Relaxed structures from a DFT study of these cases:
- tetrakis(dimethylamido)hafnium adsorbed on a full inhibitor layer of butylamine (bound by BuNH2 + OH* → C4H10N* + H2O; 4.2 per nm²) on amorphous HfO2 with 6.7 OH per nm²
- the reaction Hf(NMe2)4 → HfC8H24N4(H)* (in which the surface's O-H bond parts, with what it took from the surface in brackets; Hf(NMe2)4 = tetrakis(dimethylamido)hafnium) at a full inhibitor layer of butylamine (bound by BuNH2 + OH* → C4H10N* + H2O; 4.2 per nm²) on amorphous HfO2 with 6.7 OH per nm²
- the reaction [C4H9N]H* + Hf(NMe2)4 → [C4H9N]Hf(NMe2)3* + HNMe2 (Hf(NMe2)4 = tetrakis(dimethylamido)hafnium) at a full inhibitor layer of butylamine (bound by BuNH2 + OH* → C4H10N* + H2O; 4.2 per nm²) on amorphous HfO2 with 6.7 OH per nm²
- the reaction O-H* + Hf(NMe2)4 → O-Hf(NMe2)3* + HNMe2 (Hf(NMe2)4 = tetrakis(dimethylamido)hafnium) at a full inhibitor layer of butylamine (bound by BuNH2 + OH* → C4H10N* + H2O; 4.2 per nm²) on amorphous HfO2 with 6.7 OH per nm²
- tetrakis(dimethylamido)hafnium adsorbed on a full inhibitor layer of butylamine (bound by BuNH2 + OH* → C4H10N* + H2O; 4.2 per nm²), less one molecule per cell, on amorphous HfO2 with 6.7 OH per nm²
- the reaction O-H* + Hf(NMe2)4 → O-Hf(NMe2)3* + HNMe2 (Hf(NMe2)4 = tetrakis(dimethylamido)hafnium) at a full inhibitor layer of butylamine (bound by BuNH2 + OH* → C4H10N* + H2O; 4.2 per nm²), less one molecule per cell, on amorphous HfO2 with 6.7 OH per nm²
- the reaction Hf(NMe2)4 → HfC8H24N4(H)* (in which the surface's O-H bond parts, with what it took from the surface in brackets; Hf(NMe2)4 = tetrakis(dimethylamido)hafnium) at a full inhibitor layer of butylamine (bound by BuNH2 + OH* → C4H10N* + H2O; 4.2 per nm²), less one molecule per cell, on amorphous HfO2 with 6.7 OH per nm²
- the reaction [C4H10N]* + Hf(NMe2)4 → NMe2* + [C4H10N]Hf(NMe2)3 (Hf(NMe2)4 = tetrakis(dimethylamido)hafnium) at a full inhibitor layer of butylamine (bound by BuNH2 + OH* → C4H10N* + H2O; 4.2 per nm²), less one molecule per cell, on amorphous HfO2 with 6.7 OH per nm²

They can include metastable forms and reference structures, such as a clean host or a free molecule. Learned potentials proposed many of the starting structures, and made any amorphous part.

A slab (C28H83Hf29N9O58), relaxed in r2SCAN+rVV10 with the first 49 atoms held:
207
Lattice="11.0452 0 0 -0.3012 10.8186 0 0 0 35" pbc="T T F"
H 3.936 6.808 6
O 4.147 7.473 6.655
H 0.503 1.544 7.021
H 2.618 3.776 7.005
O 1.034 0.885 7.479
O 1.971 3.436 7.627
H 6.892 8.544 7.691
O 1.544 9.102 7.869
O 9.528 8.735 8.066
Hf 3.057 7.979 8.209
H 4.377 10.627 8.22
O 2.018 6.307 8.3
O 4.565 9.685 8.311
O 6.901 8.257 8.61
Hf -0.088 9.996 8.559
O 10.165 4.413 8.75
Hf 2.333 1.742 8.914
O 4.261 1.958 8.916
Hf 1.026 4.792 8.981
H 6.879 6.044 8.958
O 9.872 0.572 9.287
O 6.962 5.309 9.578
O 7.571 2.533 9.751
Hf 8.725 8.243 9.782
O 1.72 0.124 9.932
Hf 5.617 9.168 10.042
O 1.548 3.061 10.13
Hf 8.717 4.309 10.109
O 3.958 7.954 10.117
Hf 5.618 2.347 10.356
O 9.403 6.454 10.389
O 10.53 9.066 10.431
O 5.564 0.263 10.567
Hf 8.797 1.012 10.78
O 7.66 9.826 10.836
O 0.983 5.385 10.872
O 5.046 4.194 10.951
O 6.887 7.56 10.973
O 9.74 2.813 11.216
Hf 6.206 5.764 11.69
O 1.466 8.172 11.661
Hf 0.733 10.249 11.7
Hf -0.152 6.857 11.828
Hf 0.517 3.438 11.92
O 7.726 4.499 11.956
O 4.279 2.079 12.061
O 6.846 1.814 12.203
Hf 3.387 7.977 12.179
O 5.192 9.052 12.168
O 9.937 0.177 12.281
O 4.152 6.111 12.323
O 0.97 1.474 12.357
O 10.289 5.026 12.581
O 2.791 10.187 12.558
Hf 5.172 0.308 12.667
Hf 4.02 4.003 12.741
O 9.397 8.089 12.806
Hf 7.364 8.675 12.764
O 2.09 3.868 13.172
O 6.723 6.864 13.442
O 6.679 10.427 13.528
Hf 7.466 3.122 13.586
O 5.754 4.271 13.607
O 0.434 9.902 13.731
O 0.42 6.839 13.886
Hf 10.762 1.055 14.006
O -0.069 3.142 14.235
O 3.009 8.112 14.25
O 8.842 1.74 14.342
O 4.431 0.118 14.565
Hf 10.256 5.126 14.564
Hf 10.148 8.603 14.746
O 8.297 4.69 14.822
Hf 2.245 10.11 14.762
O 6.451 1.871 14.88
H 5.662 5.041 14.875
O 7.903 8.7 14.907
O 1.559 1.199 15.121
O 3.157 5.182 15.066
Hf 7.863 0.128 15.211
Hf 1.861 3.337 15.202
O 3.864 2.86 15.442
Hf 7.511 6.61 15.368
Hf 1.91 6.807 15.35
O 9.603 10.493 15.415
O 9.537 6.814 15.581
O 0.742 5.036 15.843
O 5.775 5.476 15.794
O 0.945 8.595 15.871
Hf 5.026 1.326 16.118
H 9.547 2.688 16.727
O 6.659 0.166 16.817
H 7.409 2.939 16.802
Hf 4.174 4.714 16.833
N 3.145 10.58 16.857
H 3.781 9.806 17.069
O 2.981 6.559 17.155
H 9.226 1.11 17.433
N 2.33 3.501 17.419
N 7.33 6.889 17.417
C 9.7 2.075 17.618
N 5.484 2.969 17.621
H 1.633 0.404 17.671
H 10.773 1.881 17.706
H 2.614 2.556 17.671
C 6.924 3.327 17.697
H 7.075 4.412 17.655
H 9.054 7.995 17.785
H 6.536 6.509 17.927
H 3.043 7.099 17.944
H 9.786 5.684 17.953
C 2.282 10.793 18.018
H 1.47 8.822 18.212
H 0.414 3.896 18.255
C 8.397 7.277 18.294
H 6.172 8.631 18.331
H 8.536 9.852 18.403
C 1.475 4.019 18.491
H 6.798 0.048 18.584
H 5.112 2.954 18.568
H 1.628 5.099 18.569
H 3.023 0.721 18.709
N 4.706 5.353 18.827
C 9.286 6.157 18.805
C 2.005 9.541 18.839
C 9.141 2.744 18.867
C 7.613 2.782 18.935
H 9.537 3.754 18.928
H 7.235 1.773 19.093
H 2.973 9.086 19.098
H 5.537 4.896 19.19
H 8.015 7.786 19.184
H 8.646 5.406 19.283
C 5.988 9.087 19.311
H 4.929 9.333 19.409
C 8.224 10.205 19.386
H 10.632 7.68 19.473
N 6.749 10.349 19.468
H 8.976 0.364 19.559
H 1.568 2.276 19.735
H 9.518 2.234 19.759
C 1.79 3.349 19.821
H 7.302 3.366 19.814
H 0.147 6.068 19.821
C 10.299 6.692 19.812
H 2.994 6.002 19.859
C 4.091 6.072 19.923
H 4.309 7.158 19.924
H 2.871 3.433 19.988
H 0.169 9.8 19.956
H 6.261 8.364 20.084
H 8.585 9.495 20.136
C 1.25 9.82 20.14
H 1.776 0.019 20.483
H 5.254 1.821 20.503
H 3.609 1.24 20.755
H -0.037 3.857 20.835
H 1.451 7.803 20.914
C 1.041 3.91 21.022
H 1.267 4.975 21.13
H 4.404 4.422 21.231
C 9.732 6.787 21.224
C 1.627 8.831 21.235
C 4.519 1.55 21.28
C 4.527 5.51 21.276
H 8.832 7.41 21.252
H 5.608 5.682 21.391
H 2.694 8.919 21.461
Hf 6.909 0.1 21.638
H 9.45 5.795 21.591
H 9.98 2.264 21.762
H 4.295 2.465 21.841
H 10.448 7.211 21.931
H 9.744 0.527 21.953
H 8.084 3.79 21.977
N 5.031 0.504 22.146
H 5.451 8.452 22.135
N 7.992 1.694 22.184
H 1.242 2.116 22.237
H 1.071 8.997 22.162
C 9.425 1.509 22.326
C 1.387 3.198 22.324
H 2.724 5.81 22.408
H 6.507 3.152 22.466
C 3.791 6.036 22.501
H 3.855 7.127 22.545
H 6.779 7.352 22.525
C 7.584 3.023 22.585
H 2.433 3.363 22.589
C 6.283 8.284 22.83
N 7.197 9.411 22.832
H 2.839 10.717 22.852
C 4.131 0.179 23.227
H 0.776 3.553 23.157
H 9.742 1.582 23.377
H 7.835 3.219 23.637
H 8.863 8.342 23.563
H 4.215 4.344 23.791
C 4.328 5.432 23.793
H 5.844 8.121 23.824
C 8.26 9.229 23.798
H 8.92 10.095 23.819
H 4.224 10.167 23.814
H 3.997 1.04 23.897
H 5.394 5.644 23.914
H 3.807 5.816 24.672
H 7.85 9.091 24.808

A slab (C28H83Hf29N9O58), relaxed in r2SCAN+rVV10 with the first 49 atoms held:
207
Lattice="11.0452 0 0 -0.3012 10.8186 0 0 0 35" pbc="T T F"
H 3.936 6.808 6
O 4.147 7.473 6.655
H 0.503 1.544 7.021
H 2.618 3.776 7.005
O 1.034 0.885 7.479
O 1.971 3.436 7.627
H 6.892 8.544 7.691
O 1.544 9.102 7.869
O 9.528 8.735 8.066
Hf 3.057 7.979 8.209
H 4.377 10.627 8.22
O 2.018 6.307 8.3
O 4.565 9.685 8.311
O 6.901 8.257 8.61
Hf -0.088 9.996 8.559
O 10.165 4.413 8.75
Hf 2.333 1.742 8.914
O 4.261 1.958 8.916
Hf 1.026 4.792 8.981
H 6.879 6.044 8.958
O 9.872 0.572 9.287
O 6.962 5.309 9.578
O 7.571 2.533 9.751
Hf 8.725 8.243 9.782
O 1.72 0.124 9.932
Hf 5.617 9.168 10.042
O 1.548 3.061 10.13
Hf 8.717 4.309 10.109
O 3.958 7.954 10.117
Hf 5.618 2.347 10.356
O 9.403 6.454 10.389
O 10.53 9.066 10.431
O 5.564 0.263 10.567
Hf 8.797 1.012 10.78
O 7.66 9.826 10.836
O 0.983 5.385 10.872
O 5.046 4.194 10.951
O 6.887 7.56 10.973
O 9.74 2.813 11.216
Hf 6.206 5.764 11.69
O 1.466 8.172 11.661
Hf 0.733 10.249 11.7
Hf -0.152 6.857 11.828
Hf 0.517 3.438 11.92
O 7.726 4.499 11.956
O 4.279 2.079 12.061
O 6.846 1.814 12.203
Hf 3.387 7.977 12.179
O 5.192 9.052 12.168
O 9.935 0.178 12.282
O 4.152 6.111 12.325
O 0.968 1.473 12.357
O 10.289 5.027 12.581
O 2.79 10.186 12.558
Hf 5.172 0.309 12.667
Hf 4.02 4.004 12.742
O 9.398 8.091 12.805
Hf 7.363 8.675 12.765
O 2.089 3.867 13.171
O 6.723 6.864 13.442
O 6.677 10.425 13.53
Hf 7.467 3.123 13.586
O 5.755 4.273 13.606
O 0.433 9.903 13.73
O 0.42 6.839 13.885
Hf 10.761 1.055 14.006
O -0.068 3.142 14.236
O 8.843 1.741 14.342
O 3.008 8.113 14.25
O 4.43 0.12 14.563
Hf 10.257 5.127 14.564
Hf 10.148 8.603 14.746
O 8.298 4.69 14.82
Hf 2.244 10.113 14.762
O 6.45 1.872 14.877
H 5.66 5.046 14.874
O 7.902 8.699 14.908
O 1.558 1.198 15.122
O 3.155 5.183 15.063
Hf 7.862 0.129 15.212
Hf 1.862 3.338 15.203
O 3.864 2.861 15.44
Hf 7.513 6.61 15.369
Hf 1.909 6.809 15.35
O 9.602 10.493 15.415
O 9.538 6.814 15.581
O 0.742 5.037 15.843
O 5.773 5.481 15.794
O 0.944 8.596 15.871
Hf 5.028 1.328 16.117
H 9.535 2.685 16.718
O 6.657 0.165 16.815
H 7.404 2.94 16.798
Hf 4.173 4.718 16.833
N 3.152 10.581 16.856
H 3.793 9.809 17.06
O 2.977 6.559 17.155
H 9.232 1.109 17.434
N 2.332 3.504 17.42
N 7.345 6.873 17.42
C 9.697 2.079 17.612
N 5.48 2.97 17.619
H 1.672 0.439 17.704
H 10.772 1.895 17.695
H 2.621 2.561 17.672
C 6.92 3.329 17.694
H 7.071 4.414 17.651
H 9.061 7.993 17.777
H 6.546 6.505 17.932
H 3.04 7.1 17.943
H 9.814 5.693 17.973
C 2.315 10.804 18.032
H 1.453 8.853 18.23
H 0.416 3.888 18.264
C 8.409 7.276 18.293
H 6.17 8.639 18.336
H 8.521 9.848 18.373
C 1.477 4.02 18.494
H 6.796 0.057 18.624
H 5.112 2.94 18.568
H 1.622 5.102 18.569
H 3.086 0.716 18.723
N 4.709 5.363 18.818
C 9.308 6.17 18.818
C 2.024 9.552 18.849
C 7.611 2.786 18.93
C 9.138 2.751 18.858
H 9.531 3.763 18.914
H 7.236 1.776 19.091
H 2.985 9.069 19.078
H 5.533 4.894 19.181
H 8.022 7.791 19.176
H 8.677 5.419 19.306
C 5.999 9.081 19.324
H 4.943 9.329 19.44
C 8.238 10.199 19.365
H 8.993 0.357 19.532
H 10.64 7.717 19.463
N 6.765 10.341 19.488
H 1.601 2.28 19.739
H 9.516 2.247 19.753
C 1.806 3.357 19.824
H 7.301 3.374 19.807
H 0.167 6.115 19.842
C 10.314 6.732 19.818
H 3.002 6.016 19.857
C 4.099 6.084 19.916
H 4.319 7.17 19.914
H 2.887 3.458 19.987
H 0.227 9.866 20.017
H 6.282 8.35 20.084
H 8.618 9.486 20.103
C 1.313 9.845 20.171
H 1.886 0.033 20.515
H 5.432 1.947 20.603
H 3.759 1.417 20.79
H -0.024 3.817 20.859
H 1.473 7.817 20.926
C 1.055 3.904 21.03
H 1.25 4.976 21.128
H 4.409 4.434 21.217
C 9.742 6.847 21.227
H 8.819 7.437 21.237
C 4.669 1.667 21.348
C 4.54 5.52 21.265
C 1.684 8.838 21.25
H 5.622 5.685 21.374
H 2.758 8.893 21.455
H 10.206 1.911 21.621
H 9.495 5.857 21.623
Hf 6.984 0.086 21.664
H 8.478 3.684 21.834
H 10.442 7.316 21.922
H 9.768 0.238 21.961
H 4.467 2.561 21.95
N 8.175 1.621 22.144
H 5.437 8.511 22.125
N 5.122 0.562 22.173
H 1.341 2.124 22.247
H 1.154 9.012 22.191
C 9.583 1.278 22.26
C 1.443 3.21 22.329
H 6.86 3.236 22.401
H 2.745 5.819 22.408
C 7.922 3.002 22.494
C 3.812 6.045 22.495
H 3.876 7.135 22.542
H 6.704 7.345 22.523
H 2.485 3.417 22.581
C 6.249 8.297 22.831
H 2.889 10.809 22.786
N 7.217 9.378 22.858
C 4.175 0.22 23.208
H 0.828 3.542 23.17
H 9.943 1.39 23.293
H 8.23 3.215 23.527
H 8.808 8.223 23.622
H 4.249 4.351 23.78
C 4.357 5.439 23.784
H 5.787 8.146 23.816
C 8.246 9.139 23.846
H 4.218 10.169 23.77
H 4.045 1.054 23.912
H 5.421 5.656 23.903
H 8.949 9.97 23.887
H 3.836 5.818 24.666
H 7.806 9.02 24.846

A slab (C28H83Hf29N9O58), relaxed in r2SCAN+rVV10 with the first 49 atoms held:
207
Lattice="11.0452 0 0 -0.3012 10.8186 0 0 0 35" pbc="T T F"
H 3.936 6.808 6
O 4.147 7.473 6.655
H 0.503 1.544 7.021
H 2.618 3.776 7.005
O 1.034 0.885 7.479
O 1.971 3.436 7.627
H 6.892 8.544 7.691
O 1.544 9.102 7.869
O 9.528 8.735 8.066
Hf 3.057 7.979 8.209
H 4.377 10.627 8.22
O 2.018 6.307 8.3
O 4.565 9.685 8.311
O 6.901 8.257 8.61
Hf -0.088 9.996 8.559
O 10.165 4.413 8.75
Hf 2.333 1.742 8.914
O 4.261 1.958 8.916
Hf 1.026 4.792 8.981
H 6.879 6.044 8.958
O 9.872 0.572 9.287
O 6.962 5.309 9.578
O 7.571 2.533 9.751
Hf 8.725 8.243 9.782
O 1.72 0.124 9.932
Hf 5.617 9.168 10.042
O 1.548 3.061 10.13
Hf 8.717 4.309 10.109
O 3.958 7.954 10.117
Hf 5.618 2.347 10.356
O 9.403 6.454 10.389
O 10.53 9.066 10.431
O 5.564 0.263 10.567
Hf 8.797 1.012 10.78
O 7.66 9.826 10.836
O 0.983 5.385 10.872
O 5.046 4.194 10.951
O 6.887 7.56 10.973
O 9.74 2.813 11.216
Hf 6.206 5.764 11.69
O 1.466 8.172 11.661
Hf 0.733 10.249 11.7
Hf -0.152 6.857 11.828
Hf 0.517 3.438 11.92
O 7.726 4.499 11.956
O 4.279 2.079 12.061
O 6.846 1.814 12.203
Hf 3.387 7.977 12.179
O 5.192 9.052 12.168
O 9.958 0.189 12.267
O 0.994 1.489 12.365
O 4.168 6.122 12.352
O 10.277 5.033 12.577
O 2.784 10.195 12.554
Hf 5.179 0.306 12.653
Hf 4.044 3.956 12.816
O 9.396 8.11 12.815
Hf 7.362 8.66 12.772
O 2.079 3.998 13.157
O 6.771 6.853 13.457
O 6.697 10.431 13.514
Hf 7.48 3.156 13.562
O 5.799 4.338 13.624
O 0.427 9.914 13.729
O 0.421 6.848 13.877
Hf 10.76 1.066 13.996
O -0.055 3.15 14.204
O 8.845 1.763 14.32
O 2.993 8.122 14.251
O 4.461 0.046 14.555
Hf 10.272 5.133 14.557
Hf 10.138 8.629 14.746
Hf 2.241 10.106 14.748
O 8.317 4.701 14.844
O 6.46 1.901 14.854
H 5.653 5.129 14.919
O 7.885 8.698 14.95
O 3.857 2.815 14.98
O 1.54 1.211 15.121
Hf 1.877 3.33 15.138
Hf 7.843 0.167 15.19
O 3.179 5.246 15.157
Hf 1.883 6.832 15.347
Hf 7.56 6.61 15.412
O 9.581 10.515 15.399
O 9.574 6.83 15.574
O 0.759 5.03 15.826
O 5.769 5.559 15.843
O 0.935 8.625 15.864
Hf 4.945 1.408 15.988
O 6.567 0.206 16.75
H 9.397 2.732 16.656
H 7.258 3.088 16.762
N 3.084 10.667 16.831
Hf 4.151 4.906 16.918
H 3.753 9.934 17.079
O 2.921 6.687 17.2
N 2.433 3.476 17.326
H 9.124 1.149 17.377
H 1.483 0.349 17.539
N 5.318 3.04 17.54
N 7.636 6.659 17.518
H 10.641 1.965 17.647
C 9.565 2.133 17.553
H 2.737 2.547 17.607
C 6.761 3.353 17.694
H 6.936 4.431 17.8
H 8.186 9.075 17.82
C 2.447 0.01 17.942
H 5.715 8.56 17.93
H 9.474 5.706 17.98
H 2.908 7.242 17.981
H 0.46 3.79 18.092
H 6.808 6.461 18.068
H 1.528 8.793 18.133
H 9.485 7.417 18.208
H 6.495 10.607 18.205
C 8.833 6.536 18.327
C 1.504 3.952 18.376
H 4.919 2.947 18.472
H 1.602 5.038 18.473
H 2.786 0.799 18.633
H 7.17 1.592 18.817
C 8.963 2.77 18.798
H 9.256 3.823 18.846
C 1.931 9.577 18.781
C 8.145 9.59 18.784
H 8.782 10.477 18.764
C 7.441 2.651 18.853
N 4.602 5.474 18.926
C 5.798 8.884 18.97
N 6.754 10.006 19.083
H 2.908 9.239 19.154
H 5.429 5.016 19.303
H 4.821 9.23 19.318
H 8.51 8.897 19.545
H 1.607 2.205 19.609
H 6.112 8.023 19.56
H 9.378 2.292 19.686
C 1.797 3.281 19.706
H -0.027 9.655 19.668
H 5.017 1.196 19.799
H 7.064 3.055 19.805
C 8.586 6.325 19.82
H 2.868 3.394 19.909
H 2.82 6.045 19.87
H 8.247 5.297 20.005
C 3.907 6.122 20.019
C 1.012 9.81 19.978
H 10.699 6.168 20.115
H 4.106 7.209 20.088
H 7.769 6.971 20.171
H 1.38 0.04 20.293
C 9.844 6.629 20.623
H 10.028 7.708 20.581
H 3.524 0.855 20.675
H -0.073 3.684 20.683
C 4.536 1.266 20.784
C 0.996 3.811 20.884
H 1.347 7.862 20.878
H 10.43 1.261 20.981
H 4.441 2.331 21.032
H 1.156 4.889 20.979
C 1.359 8.917 21.162
Hf 6.766 10.657 21.214
H 4.069 4.432 21.326
H 9.522 10.458 21.328
C 4.249 5.512 21.376
H 5.329 5.626 21.546
H 2.369 9.143 21.519
H 8.856 3.246 21.629
C 9.806 0.682 21.674
H 5.495 8.157 21.738
N 5.289 0.542 21.789
N 8.446 1.183 21.752
H 0.669 9.045 22.001
H 1.264 2.043 22.118
C 9.796 6.182 22.074
C 1.37 3.128 22.194
H 9.758 5.094 22.154
C 8.365 2.52 22.29
H 7.322 2.822 22.404
H 2.413 5.883 22.432
H 2.411 3.331 22.454
H 6.691 7.138 22.539
C 3.481 6.091 22.557
H 10.673 6.522 22.632
H 8.909 6.577 22.574
H 3.571 7.182 22.561
C 6.184 8.11 22.59
N 7.12 9.215 22.572
H 10.298 0.7 22.657
H 3.617 0.039 22.974
H 0.747 3.47 23.025
C 4.611 0.5 23.065
H 8.853 2.586 23.273
H 4.463 1.511 23.469
H 5.572 8.12 23.503
C 7.966 9.216 23.748
H 8.593 8.316 23.799
H 8.618 10.087 23.753
H 4.893 10.745 23.787
H 3.841 4.443 23.921
C 3.956 5.53 23.892
H 5.014 5.749 24.055
H 3.394 5.945 24.731
H 7.359 9.241 24.665

A slab (C20H59Hf28N5O58), relaxed in r2SCAN+rVV10 with the first 49 atoms held:
170
Lattice="11.0452 0 0 -0.3012 10.8186 0 0 0 30" pbc="T T F"
H 3.936 6.808 6
O 4.147 7.473 6.655
H 0.503 1.544 7.021
H 2.618 3.776 7.005
O 1.034 0.885 7.479
O 1.971 3.436 7.627
H 6.892 8.544 7.691
O 1.544 9.102 7.87
O 9.528 8.735 8.066
Hf 3.057 7.979 8.209
H 4.377 10.627 8.22
O 2.018 6.307 8.3
O 4.565 9.685 8.312
O 6.901 8.257 8.61
Hf -0.088 9.996 8.559
O 10.165 4.413 8.75
Hf 2.333 1.742 8.914
O 4.261 1.958 8.916
Hf 1.026 4.792 8.981
H 6.879 6.044 8.958
O 9.872 0.572 9.287
O 6.962 5.309 9.578
O 7.571 2.533 9.751
Hf 8.725 8.243 9.782
O 1.72 0.124 9.932
Hf 5.617 9.168 10.042
O 1.548 3.061 10.13
Hf 8.717 4.309 10.109
O 3.958 7.954 10.117
Hf 5.618 2.347 10.356
O 9.403 6.454 10.389
O 10.53 9.066 10.431
O 5.564 0.263 10.567
Hf 8.797 1.012 10.78
O 7.66 9.826 10.836
O 0.983 5.385 10.872
O 5.046 4.194 10.951
O 6.887 7.56 10.973
O 9.74 2.813 11.216
Hf 6.206 5.764 11.69
O 1.466 8.172 11.661
Hf 0.733 10.249 11.7
Hf -0.152 6.857 11.828
Hf 0.517 3.438 11.92
O 7.726 4.499 11.956
O 4.279 2.079 12.061
O 6.846 1.814 12.203
Hf 3.387 7.977 12.179
O 5.192 9.052 12.168
O 9.98 0.181 12.252
O 4.173 6.118 12.35
O 1.007 1.495 12.357
O 2.798 10.193 12.541
Hf 5.148 0.29 12.633
O 10.28 5.035 12.586
Hf 4.038 3.962 12.81
O 9.398 8.102 12.79
Hf 7.368 8.679 12.756
O 2.075 4.011 13.157
O 6.733 6.884 13.465
O 6.7 10.46 13.491
Hf 7.477 3.151 13.585
O 5.794 4.295 13.629
O 0.445 9.915 13.723
O 0.387 6.871 13.893
Hf 10.789 1.069 13.988
O -0.055 3.154 14.217
O 3.009 8.125 14.243
O 8.859 1.743 14.257
O 4.463 0.074 14.548
Hf 10.238 5.141 14.567
Hf 10.148 8.609 14.732
O 8.295 4.693 14.844
Hf 2.241 10.101 14.758
O 3.859 2.799 14.929
O 7.929 8.745 14.871
H 5.714 4.981 14.992
Hf 7.903 0.15 15.141
O 1.56 1.226 15.103
O 6.563 1.897 15.075
Hf 1.873 3.349 15.141
O 3.214 5.248 15.164
Hf 1.897 6.82 15.338
Hf 7.489 6.664 15.399
O 9.618 10.521 15.373
O 9.515 6.835 15.605
O 0.76 5.041 15.794
O 0.962 8.629 15.846
O 5.836 5.429 15.898
Hf 4.865 1.453 15.97
O 6.188 10.736 16.668
N 3.058 10.715 16.842
H 9.121 1.926 17.038
H 7.238 3.052 17.047
Hf 4.153 4.94 16.98
H 6.086 9.824 16.983
H 3.657 9.931 17.115
O 2.82 6.649 17.213
N 2.439 3.475 17.339
N 7.1 7.383 17.315
H 1.695 0.882 17.613
H 2.828 2.58 17.63
N 5.223 3.02 17.626
H 8.79 8.581 17.617
C 2.333 0.036 17.888
H 8.851 0.395 17.915
H 6.413 6.86 17.857
H 1.369 9.982 17.885
C 9.28 1.399 17.986
C 6.664 3.19 17.964
H 0.808 4.628 17.957
H 2.652 7.124 18.029
H 10.359 1.269 18.092
C 8.08 7.982 18.205
H 0.145 8.225 18.246
C 1.37 3.767 18.322
H 6.874 4.22 18.285
H 9.301 6.223 18.325
H 0.659 2.93 18.355
H 4.745 2.81 18.503
H 6.74 1.23 18.84
N 4.746 5.757 18.806
H 4.563 7.845 18.837
H 0.598 6.66 18.903
H 7.613 8.692 18.912
C 8.86 6.945 19.024
C 7.133 2.231 19.052
C 8.657 2.154 19.156
H 9.076 3.166 19.215
C 0.24 7.657 19.174
C 2.885 0.23 19.294
H 3.579 1.084 19.311
H 5.31 5.151 19.394
C 4.459 6.988 19.521
H 8.141 6.383 19.631
H 3.187 10.174 19.573
C 1.865 4.049 19.733
H 2.47 4.962 19.722
H 1.01 8.136 19.788
H 3.413 7.016 19.89
C 9.955 7.548 19.91
H 1.163 1.29 20.013
H 6.706 2.544 20.013
H 8.933 1.653 20.089
H 2.539 3.248 20.065
C 1.787 0.446 20.328
H -0.05 4.847 20.288
H 9.635 8.538 20.258
H 0.824 10.392 20.338
H 6.408 7.161 20.388
H 5.29 9.373 20.619
C 0.716 4.195 20.723
C 5.366 7.232 20.717
H 10.089 6.942 20.811
H 0.233 3.223 20.871
C 5.139 8.588 21.37
H 5.215 6.432 21.454
C 2.33 0.703 21.727
H 2.97 1.589 21.741
H 4.094 8.667 21.692
H 1.589 5.762 21.934
C 1.166 4.762 22.062
H 2.631 10.678 22.074
H 7.112 8.777 22.242
H 1.527 0.861 22.45
H 1.937 4.133 22.515
C 6.066 8.832 22.553
H 0.339 4.837 22.77
H 5.901 9.815 22.998
H 5.914 8.082 23.332
